Relaxed structures: Fm-3m Na2Te(111) on R-3c TeO3(10-11)

2 cells of Na2Te(111) on 2 of TeO3(10-11), with [10-1] along [1-210]; the film is strained by +3.3% and −4.4% in the plane and +0.6% along its normal. The learned potential PET-MAD placed the film on the substrate, for up to three pairs of terminations. DFT then relaxed up to 6 Å on each side of the interface, with the rest of the substrate held and the rest of the film rigid, and the same atoms of each slab alone.

The interface (20 Na, 54 O and 28 Te atoms), relaxed in r2SCAN+rVV10:
102
Lattice="4.883 0 0 0 9.1396 0 0 0 51.84" pbc="T T F"
O 0.32 8.348 6.79
O 1.044 1.885 6.874
O 4.719 7.188 7.149
Te 0.057 0.927 8.041
Te 2.387 5.603 8.072
O 3.227 0.047 8.436
O 0.836 4.578 8.385
O 4.15 2.493 8.937
O 1.747 7.114 8.991
O 3.327 4.989 9.588
O 0.884 0.401 9.686
Te 0.007 3.897 10.049
Te 2.482 8.538 10.112
O 1.593 2.907 10.449
O 4.045 7.499 10.455
O 0.738 5.399 11.004
O 3.231 0.86 11.068
O 4.038 3.315 11.647
O 1.602 7.869 11.668
Te 2.45 2.299 12.101
Te 0.011 6.849 12.091
O 0.878 1.294 12.488
O 3.315 5.853 12.491
O 1.755 3.758 13.101
O 4.196 8.328 13.101
O 3.319 1.656 13.667
O 0.877 6.226 13.667
Te 0 0.656 14.107
Te 2.442 5.226 14.107
O 4.005 4.227 14.547
O 1.564 8.796 14.547
O 0.686 2.125 15.112
O 3.128 6.695 15.112
O 4.005 0.024 15.678
O 1.564 4.593 15.678
Te 0 3.594 16.118
Te 2.442 8.164 16.118
O 3.319 2.594 16.558
O 0.877 7.164 16.558
O 1.755 0.492 17.124
O 4.196 5.062 17.124
O 0.877 2.961 17.689
O 3.319 7.53 17.689
Te 2.442 1.961 18.129
Te 0 6.531 18.129
O 4.005 0.961 18.57
O 1.564 5.531 18.57
O 3.128 3.429 19.135
O 0.686 7.999 19.135
O 1.564 1.364 19.721
O 4 5.873 19.701
Te 0.01 0.349 20.138
Te 2.428 4.875 20.174
O 3.298 8.499 20.465
O 0.869 3.903 20.783
O 1.729 6.382 21.115
O 4.187 1.767 21.193
O 0.886 8.839 21.728
O 3.286 4.258 21.774
Te 2.501 7.857 22.049
Te 4.803 3.198 22.329
O 4.107 6.766 22.294
O 1.471 2.243 22.935
O 3.138 9.103 23.262
O 1.806 6.93 23.627
O 0.405 4.708 23.672
O 3.862 2.585 23.8
Te 4.844 6.514 23.999
Te 2.145 1.39 24.557
O 0.823 0.126 24.99
Na 4.286 3.668 25.602
Na 2.279 7.702 25.768
O 3.512 5.778 25.945
O 1.422 2.692 25.996
Na 4.738 0.702 26.867
Na 1.861 4.725 26.893
Te 4.415 6.402 27.699
Te 2.215 2.091 28.131
Na 0.062 3.721 29.737
Na 2.723 8.044 29.877
Te 2.787 1.985 31.136
Te 0.346 6.555 31.136
Na 0.347 0.421 32.198
Na 2.789 4.991 32.198
Na 2.789 2.024 34.269
Na 0.347 6.594 34.269
Te 0.346 0.462 35.333
Te 2.787 5.032 35.333
Na 0.347 3.467 36.395
Na 2.789 8.037 36.395
Na 0.347 0.501 38.466
Na 2.789 5.071 38.466
Te 0.346 3.508 39.53
Te 2.787 8.078 39.53
Na 2.785 1.936 40.596
Na 0.344 6.505 40.596
Na 0.357 3.527 42.642
Na 2.798 8.097 42.642
Te 2.795 1.973 43.765
Te 0.353 6.543 43.765
Na 0.353 0.402 44.659
Na 2.794 4.972 44.659

The strained slab of Fm-3m Na2Te(111) alone (20 Na and 10 Te atoms), relaxed in r2SCAN+rVV10:
30
Lattice="4.883 0 0 0 9.1396 0 0 0 32" pbc="T T F"
Na 3.165 4.061 6.692
Na 0.724 8.632 6.683
Te 0.726 2.482 7.567
Te 3.167 7.054 7.574
Na 3.168 0.92 8.681
Na 0.732 5.49 8.678
Na 0.728 2.515 10.732
Na 3.174 7.086 10.725
Te 3.171 0.937 11.795
Te 0.73 5.507 11.795
Na 3.173 3.942 12.857
Na 0.731 8.512 12.857
Na 3.173 0.976 14.928
Na 0.731 5.546 14.928
Te 3.171 3.984 15.992
Te 0.73 8.553 15.992
Na 0.731 2.419 17.054
Na 3.173 6.989 17.054
Na 3.173 4.022 19.125
Na 0.731 8.592 19.125
Te 0.73 2.46 20.189
Te 3.171 7.03 20.189
Na 3.169 0.888 21.255
Na 0.728 5.457 21.255
Na 0.741 2.479 23.301
Na 3.182 7.049 23.301
Te 3.179 0.925 24.423
Te 0.737 5.494 24.423
Na 3.178 3.924 25.317
Na 0.737 8.493 25.317
